Relaxed crystal structures

KNa2BO3 (Pmmn), relaxed in r2SCAN:
{"group": "Pmmn", "origin": 2, "cell": {"a": 10.292, "b": 3.493, "c": 6.049}, "sites": [["K", "2b", 0.25, 0.75, 0.5988], ["Na", "4f", 0.5828, 0.25, 0.8595], ["B", "2a", 0.25, 0.25, -0.0035], ["O", "2a", 0.25, 0.25, 0.2285], ["O", "4f", 0.3672, 0.25, 0.8854]]}

Na2LiBO3 (P21/m), relaxed in r2SCAN:
{"group": "P2_1/m", "cell": {"a": 8.282, "b": 3.441, "c": 5.351, "beta": 95.21}, "sites": [["Na", "2e", 0.0035, 0.25, 0.7494], ["Na", "2e", 0.2962, 0.25, 0.389], ["Li", "2e", 0.5296, 0.25, 0.8586], ["B", "2e", 0.7266, 0.25, 0.1832], ["O", "2e", 0.843, 0.25, 0.3811], ["O", "2e", 0.7634, 0.25, -0.0637], ["O", "2e", 0.5616, 0.25, 0.2301]]}

Na3BO3 (Pmmn), relaxed in r2SCAN:
{"group": "Pmmn", "origin": 2, "cell": {"a": 3.564, "b": 9.407, "c": 5.002}, "sites": [["Na", "2a", 0.25, 0.25, 0.0807], ["Na", "4e", 0.25, 0.5222, 0.7441], ["B", "2b", 0.25, 0.75, 0.3356], ["O", "2b", 0.25, 0.75, 0.6098], ["O", "4e", 0.25, 0.622, 0.1926]]}

Na3BO3 (R-3c), relaxed in r2SCAN:
{"group": "R-3c", "cell": {"a": 6.318, "c": 14.687}, "sites": [["Na", "18e", 0.5843, 0, 0.25], ["B", "6a", 0, 0, 0.25], ["O", "18e", 0.2209, 0, 0.25]]}

Na3BO3 (P21/m), relaxed in r2SCAN:
{"group": "P2_1/m", "cell": {"a": 5.574, "b": 5.392, "c": 5.96, "beta": 91.21}, "sites": [["Na", "2e", 0.0072, 0.25, 0.206], ["Na", "2e", 0.5988, 0.25, 0.9807], ["Na", "2e", 0.623, 0.25, 0.5318], ["B", "2e", 0.1873, 0.25, 0.755], ["O", "2e", 0.9426, 0.25, 0.7873], ["O", "4f", 0.3166, 0.0304, 0.7448]]}

Na2LiBO3 (P21/m), relaxed in r2SCAN:
{"group": "P2_1/m", "cell": {"a": 8.695, "b": 3.477, "c": 4.953, "beta": 91.32}, "sites": [["Na", "2e", 0.4701, 0.25, 0.7421], ["Na", "2e", 0.7804, 0.25, 0.087], ["Li", "2e", 0.0189, 0.25, 0.7649], ["B", "2e", 0.2271, 0.25, 0.3374], ["O", "2e", 0.2207, 0.25, 0.613], ["O", "2e", 0.091, 0.25, 0.1808], ["O", "2e", 0.3677, 0.25, 0.2063]]}

Na2LiBO3 (P-1), relaxed in r2SCAN:
{"group": "P-1", "cell": {"a": 5.497, "b": 5.117, "c": 5.524, "alpha": 108.82, "beta": 89.21, "gamma": 92.3}, "sites": [["Na", "2i", 1.0756, 0.2526, 0.2408], ["Li", "2i", 0.6515, 0.212, 1.0277], ["Na", "2i", 0.618, 0.2541, 0.5497], ["B", "2i", 0.1678, 0.2639, 0.7697], ["O", "2i", 0.923, 0.2183, 0.8019], ["O", "2i", 0.3382, 0.1104, 0.8477], ["O", "2i", 0.2535, 0.4578, 0.6592]]}

Na3BO3 (P-1), relaxed in r2SCAN:
{"group": "P-1", "cell": {"a": 5.836, "b": 5.138, "c": 5.767, "alpha": 107.89, "beta": 84.53, "gamma": 89.85}, "sites": [["Na", "2i", 0.073, 0.2575, 0.2319], ["Na", "2i", 0.6309, 0.2526, 0.0566], ["Na", "2i", 0.6319, 0.2417, 0.5554], ["B", "2i", 0.164, 0.2599, 0.74], ["O", "2i", 0.9333, 0.2237, 0.787], ["O", "2i", 0.3288, 0.1291, 0.8322], ["O", "2i", 0.2459, 0.4273, 0.6037]]}

Na3BO3 (P-1), relaxed in PBEsol:
{"group": "P-1", "cell": {"a": 5.848, "b": 5.165, "c": 5.802, "alpha": 107.79, "beta": 84.89, "gamma": 89.67}, "sites": [["Na", "2i", 0.0743, 0.2577, 0.2358], ["Na", "2i", 0.6339, 0.2508, 0.0526], ["Na", "2i", 0.6315, 0.2425, 0.5534], ["B", "2i", 0.1646, 0.2598, 0.7409], ["O", "2i", 0.9337, 0.2226, 0.7845], ["O", "2i", 0.3297, 0.1271, 0.8318], ["O", "2i", 0.2463, 0.4298, 0.6078]]}
